Relaxed structures: Im-3m Mo(110) on P-62m Pd2Ge(10-10)

10 cells of Mo(110) on 3 of Pd2Ge(10-10), with [1-1-2] along [1-213]; the film is strained by +2.1% and −2.6% in the plane and +0.1% along its normal. The learned potential PET-MAD placed the film on the substrate, for up to three pairs of terminations. DFT then relaxed up to 6 Å on each side of the interface, with the rest of the substrate held and the rest of the film rigid, and the same atoms of each slab alone.

The interface (Ge18Mo60Pd36), relaxed in r2SCAN+rVV10:
114
Lattice="3.4846 6.6682 0 -6.9693 6.6682 0 0 0 36" pbc="T T F"
Ge 0 0.129 6.513
Ge -3.484 6.798 6.513
Ge 0 6.798 6.513
Pd -5.228 5.047 6.605
Pd -1.743 5.047 6.605
Pd 1.742 5.047 6.605
Pd 0 2.725 6.857
Pd -3.484 9.393 6.857
Pd 0 9.393 6.857
Pd -5.228 7.569 8.082
Pd -1.743 7.569 8.082
Pd 1.741 7.569 8.082
Ge -1.743 3.393 8.468
Ge 1.742 3.393 8.468
Ge -1.743 10.061 8.468
Pd -3.485 5.433 8.862
Pd -0.001 5.433 8.862
Pd -3.485 12.101 8.862
Pd -0.001 1.993 10.072
Pd -3.485 8.662 10.072
Pd -0.001 8.662 10.072
Ge -5.228 6.673 10.398
Ge -1.743 6.673 10.398
Ge 1.742 6.673 10.398
Pd -1.743 4.216 10.776
Pd 1.742 4.216 10.776
Pd -1.743 10.884 10.776
Ge -0.014 3.265 12.298
Pd -0.016 5.864 12.284
Pd -5.178 8.217 12.28
Pd -1.672 8.219 12.328
Pd 1.627 8.223 12.263
Ge -3.481 3.371 12.385
Pd -3.449 5.931 12.356
Ge -3.46 10.052 12.374
Pd -3.485 12.594 12.367
Pd -1.702 4.112 13.964
Pd 1.635 4.129 14.004
Pd -1.633 10.858 13.994
Ge 1.634 6.563 14.097
Ge -1.748 6.564 14.223
Pd -0.079 1.711 14.33
Ge -5.102 6.716 14.309
Pd -3.446 8.652 14.445
Pd -0.034 8.351 14.776
Pd -0.296 5.496 16.16
Ge -1.96 9.515 16.235
Ge -0.983 3.011 16.279
Pd -3.251 4.168 16.27
Ge 2.12 4.315 16.437
Pd 2.115 7.062 16.443
Pd -5.368 8.418 16.418
Pd -2.338 12.178 16.351
Pd -2.801 6.951 16.466
Mo 0.139 1.117 18.546
Mo -2.342 2.438 18.498
Mo 0.458 3.757 18.495
Mo -1.938 5.129 18.484
Mo -4.444 6.473 18.52
Mo -3.952 9.116 18.538
Mo 0.777 6.431 18.585
Mo -1.54 7.82 18.565
Mo -1.257 10.501 18.561
Mo -3.749 11.81 18.629
Mo -0.913 3.124 20.69
Mo 1.869 4.446 20.74
Mo -3.343 4.464 20.719
Mo -5.774 5.799 20.745
Mo -0.56 5.78 20.737
Mo -2.973 7.114 20.691
Mo 2.229 7.132 20.749
Mo -5.424 8.463 20.697
Mo -0.196 8.459 20.732
Mo -2.642 9.793 20.745
Mo 0.137 1.126 22.943
Mo -2.301 2.455 22.946
Mo 0.491 3.783 22.948
Mo -1.945 5.118 22.938
Mo -4.388 6.457 22.943
Mo 0.84 6.453 22.947
Mo -4.04 9.115 22.937
Mo -1.251 10.454 22.943
Mo -1.6 7.789 22.953
Mo -3.691 11.788 22.957
Mo -0.901 3.12 25.163
Mo -3.34 4.454 25.163
Mo 1.887 4.454 25.163
Mo -5.779 5.788 25.163
Mo -0.552 5.788 25.163
Mo -2.991 7.121 25.163
Mo 2.236 7.121 25.163
Mo -5.431 8.455 25.163
Mo -0.204 8.455 25.163
Mo -2.643 9.789 25.163
Mo 0.147 1.122 27.393
Mo -2.292 2.455 27.393
Mo 0.495 3.789 27.393
Mo -1.944 5.123 27.393
Mo -4.383 6.456 27.393
Mo 0.844 6.456 27.393
Mo -1.595 7.79 27.393
Mo -4.035 9.124 27.393
Mo -1.247 10.457 27.393
Mo -3.686 11.791 27.393
Mo -0.898 3.122 29.51
Mo -3.337 4.455 29.51
Mo 1.89 4.455 29.51
Mo -5.777 5.789 29.51
Mo -0.55 5.789 29.51
Mo -2.989 7.122 29.51
Mo 2.238 7.122 29.51
Mo -5.428 8.456 29.51
Mo -0.201 8.456 29.51
Mo -2.64 9.79 29.51

The strained slab of Im-3m Mo(110) alone (Mo60), relaxed in r2SCAN+rVV10:
60
Lattice="3.4846 6.6682 0 -6.9693 6.6682 0 0 0 24" pbc="T T F"
Mo 0.155 1.099 6.528
Mo -2.284 2.433 6.528
Mo 0.503 3.767 6.528
Mo -1.936 5.1 6.528
Mo -4.375 6.434 6.528
Mo 0.852 6.434 6.528
Mo -1.587 7.767 6.528
Mo -4.027 9.101 6.528
Mo -1.239 10.435 6.528
Mo -3.678 11.768 6.528
Mo -0.891 3.099 8.653
Mo -3.33 4.433 8.653
Mo 1.897 4.433 8.653
Mo -5.769 5.766 8.653
Mo -0.542 5.766 8.653
Mo -2.982 7.1 8.653
Mo 2.245 7.1 8.653
Mo -5.421 8.434 8.653
Mo -0.194 8.434 8.653
Mo -2.633 9.767 8.653
Mo 0.155 1.099 10.881
Mo -2.284 2.433 10.881
Mo 0.503 3.766 10.881
Mo -1.936 5.1 10.881
Mo -4.375 6.434 10.881
Mo 0.852 6.434 10.881
Mo -1.587 7.767 10.881
Mo -4.027 9.101 10.881
Mo -1.239 10.434 10.881
Mo -3.678 11.768 10.881
Mo -0.891 3.099 13.106
Mo -3.33 4.433 13.106
Mo 1.897 4.433 13.106
Mo -5.769 5.766 13.106
Mo -0.542 5.766 13.106
Mo -2.982 7.1 13.106
Mo 2.245 7.1 13.106
Mo -5.421 8.434 13.106
Mo -0.194 8.434 13.106
Mo -2.633 9.767 13.106
Mo 0.157 1.101 15.335
Mo -2.283 2.434 15.335
Mo 0.505 3.768 15.335
Mo -1.934 5.101 15.335
Mo -4.373 6.435 15.335
Mo 0.854 6.435 15.335
Mo -1.586 7.769 15.335
Mo -4.025 9.102 15.335
Mo -1.237 10.436 15.335
Mo -3.676 11.77 15.335
Mo -0.888 3.1 17.452
Mo -3.328 4.434 17.452
Mo 1.899 4.434 17.452
Mo -5.767 5.767 17.452
Mo -0.54 5.768 17.452
Mo -2.979 7.101 17.452
Mo 2.248 7.101 17.452
Mo -5.418 8.435 17.452
Mo -0.191 8.435 17.452
Mo -2.631 9.768 17.452

The interface (Ge18Mo60Pd36), relaxed in r2SCAN+rVV10:
114
Lattice="3.4846 6.6682 0 -6.9693 6.6682 0 0 0 36" pbc="T T F"
Pd -0.004 1.723 6.506
Pd -3.489 8.391 6.506
Pd -0.004 8.391 6.506
Ge -5.229 6.642 6.698
Ge -1.745 6.642 6.698
Ge 1.74 6.642 6.698
Pd -1.746 4.176 6.957
Pd 1.739 4.176 6.957
Pd -1.746 10.845 6.957
Ge -3.487 3.364 8.495
Ge -0.003 3.364 8.495
Pd -3.487 5.938 8.52
Pd -0.002 5.938 8.52
Ge -3.487 10.033 8.495
Pd -3.487 12.606 8.52
Pd -5.23 8.257 8.668
Pd -1.746 8.257 8.668
Pd 1.739 8.257 8.668
Pd -1.745 4.229 10.086
Pd 1.74 4.229 10.086
Pd -1.745 10.897 10.086
Ge -5.225 6.655 10.501
Ge -1.74 6.655 10.501
Ge 1.744 6.655 10.501
Pd -0.001 2.068 10.871
Pd -3.485 8.736 10.871
Pd -0.001 8.736 10.871
Pd -0.019 5.487 11.92
Pd -3.513 12.053 12.005
Pd -3.45 5.375 12.064
Ge -1.716 3.37 12.407
Ge -5.216 9.928 12.35
Ge -1.74 10.006 12.39
Pd -5.244 7.49 12.809
Pd 1.7 7.599 12.81
Pd -1.719 7.607 12.852
Pd 1.581 4.856 14.129
Pd 0.026 2.528 14.287
Pd -1.526 4.99 14.25
Ge 3.379 6.566 14.331
Ge -3.478 6.655 14.333
Pd -1.804 11.505 14.281
Pd -3.599 9.215 14.399
Pd 0.074 9.386 14.426
Ge 0.044 6.927 14.518
Pd -5.358 7.167 16.038
Pd 1.971 7.689 16.14
Pd -1.912 7.518 16.207
Ge -5.383 9.651 16.202
Ge -1.503 3.516 16.252
Pd -3.388 5.117 16.33
Ge -1.686 10.003 16.352
Pd -3.781 11.565 16.372
Pd 0.319 5.459 16.477
Mo 1.85 6.543 18.549
Mo -3.435 6.639 18.53
Mo -0.509 7.869 18.486
Mo -3.069 9.237 18.481
Mo -1.29 2.515 18.64
Mo 1.502 3.915 18.596
Mo -1.132 5.198 18.553
Mo -5.842 7.952 18.556
Mo -2.57 11.954 18.6
Mo -3.754 3.823 18.665
Mo 0.428 5.895 20.717
Mo -1.998 7.244 20.709
Mo -4.428 8.579 20.746
Mo -1.654 9.878 20.734
Mo -4.072 11.253 20.737
Mo -0.244 0.561 20.763
Mo 0.091 3.242 20.773
Mo -2.364 4.569 20.77
Mo -4.779 5.92 20.764
Mo 0.798 8.535 20.761
Mo -1.314 2.56 22.971
Mo -3.736 3.894 22.965
Mo 1.481 3.893 22.958
Mo -0.956 5.241 22.96
Mo -3.401 6.566 22.963
Mo 1.83 6.562 22.97
Mo -5.838 7.899 22.976
Mo -0.621 7.899 22.957
Mo -3.046 9.239 22.958
Mo -2.695 11.893 22.959
Mo -0.256 0.565 25.186
Mo 0.092 3.232 25.186
Mo -2.347 4.566 25.186
Mo -4.786 5.9 25.186
Mo 0.441 5.9 25.186
Mo -1.999 7.233 25.186
Mo -4.438 8.567 25.186
Mo 0.789 8.567 25.186
Mo -1.65 9.901 25.186
Mo -4.089 11.234 25.186
Mo -1.3 2.567 27.415
Mo -3.739 3.901 27.415
Mo 1.488 3.901 27.415
Mo -0.951 5.235 27.415
Mo -3.39 6.568 27.415
Mo 1.837 6.568 27.415
Mo -5.83 7.902 27.415
Mo -0.603 7.902 27.415
Mo -3.042 9.236 27.415
Mo -2.693 11.903 27.415
Mo -0.254 0.566 29.532
Mo 0.095 3.234 29.532
Mo -2.345 4.567 29.532
Mo -4.784 5.901 29.532
Mo 0.443 5.901 29.532
Mo -1.996 7.234 29.532
Mo -4.435 8.568 29.532
Mo 0.792 8.568 29.532
Mo -1.648 9.902 29.532
Mo -4.087 11.235 29.532

The interface (Ge18Mo60Pd36), relaxed in r2SCAN+rVV10:
114
Lattice="3.4846 6.6682 0 -6.9693 6.6682 0 0 0 38.4" pbc="T T F"
Pd -5.231 7.569 7.622
Pd -1.746 7.569 7.622
Pd 1.739 7.569 7.622
Ge -1.744 3.347 7.992
Ge 1.74 3.347 7.992
Ge -1.744 10.015 7.992
Pd -3.489 5.309 8.37
Pd -0.005 5.309 8.37
Pd -3.489 11.977 8.37
Pd -0.001 2.091 9.518
Pd -3.486 8.759 9.518
Pd -0.001 8.759 9.518
Ge -5.229 6.678 9.826
Ge -1.745 6.678 9.826
Ge 1.74 6.678 9.826
Pd -1.744 4.237 10.309
Pd 1.74 4.237 10.309
Pd -1.744 10.905 10.309
Ge -0.001 3.329 11.81
Pd -3.485 5.981 11.819
Pd -0.001 5.981 11.819
Pd -5.228 8.216 11.769
Pd -1.744 8.216 11.769
Pd 1.741 8.216 11.769
Ge -3.485 9.997 11.81
Ge -0.001 9.997 11.81
Pd -3.485 12.649 11.819
Pd -1.726 4.251 13.345
Pd 1.742 4.216 13.35
Pd -1.753 10.905 13.368
Ge -5.164 6.688 13.69
Ge -1.719 6.66 13.711
Ge 1.636 6.699 13.749
Pd -3.418 8.676 14.049
Pd 0.016 8.698 14.044
Pd -0.058 1.972 14.079
Pd -3.526 12.33 15.148
Pd -3.53 5.327 15.33
Pd 0.106 5.266 15.397
Ge -1.731 3.34 15.598
Ge -1.679 9.946 15.648
Ge -4.903 10.139 15.673
Pd -1.667 7.457 16.019
Pd -5.142 7.636 15.971
Pd 1.617 7.64 16.171
Pd 0.224 2.924 17.302
Pd -3.378 9.074 17.493
Pd -2.053 11.555 17.509
Ge 0.095 0.46 17.609
Pd -1.758 4.781 17.57
Pd 2.08 5.077 17.629
Ge -3.516 6.49 17.596
Pd -0.136 9.353 17.634
Ge -0.068 6.575 17.71
Mo -4.338 4.749 19.843
Mo 0.676 4.708 19.835
Mo 1.167 7.444 19.795
Mo -1.401 8.743 19.827
Mo -3.785 10.124 19.834
Mo 0.419 2.055 19.889
Mo -1.982 3.373 19.86
Mo -1.675 6.153 19.931
Mo -4.137 7.468 19.898
Mo -3.387 12.709 19.919
Mo 2.159 5.418 22.041
Mo -0.26 6.772 22.025
Mo -2.721 8.11 22.049
Mo -5.16 9.441 22.044
Mo 0.084 9.408 22.016
Mo -2.344 10.749 22.012
Mo -0.966 1.418 22.051
Mo -0.623 4.087 22.056
Mo -3.047 5.421 22.051
Mo -5.492 6.747 22.076
Mo 0.429 2.091 24.273
Mo -2.009 3.424 24.259
Mo -4.448 4.749 24.266
Mo 0.777 4.761 24.257
Mo -1.665 6.096 24.264
Mo -4.096 7.428 24.261
Mo 1.123 7.423 24.261
Mo -1.304 8.758 24.258
Mo -3.751 10.095 24.265
Mo -3.403 12.758 24.257
Mo -0.964 1.424 26.48
Mo -0.615 4.091 26.48
Mo -3.054 5.425 26.48
Mo 2.173 5.425 26.48
Mo -5.494 6.758 26.48
Mo -0.267 6.758 26.48
Mo -2.706 8.092 26.48
Mo -5.145 9.426 26.48
Mo 0.082 9.426 26.48
Mo -2.357 10.759 26.48
Mo 0.433 2.092 28.709
Mo -2.007 3.426 28.709
Mo -4.446 4.76 28.709
Mo 0.781 4.76 28.709
Mo -1.658 6.093 28.709
Mo -4.097 7.427 28.709
Mo 1.129 7.427 28.709
Mo -1.31 8.761 28.709
Mo -3.749 10.094 28.709
Mo -3.401 12.761 28.709
Mo -0.961 1.425 30.826
Mo -0.612 4.092 30.826
Mo -3.052 5.426 30.826
Mo 2.175 5.426 30.826
Mo -5.491 6.759 30.826
Mo -0.264 6.759 30.826
Mo -2.703 8.093 30.826
Mo -5.143 9.427 30.826
Mo 0.084 9.427 30.826
Mo -2.355 10.76 30.826
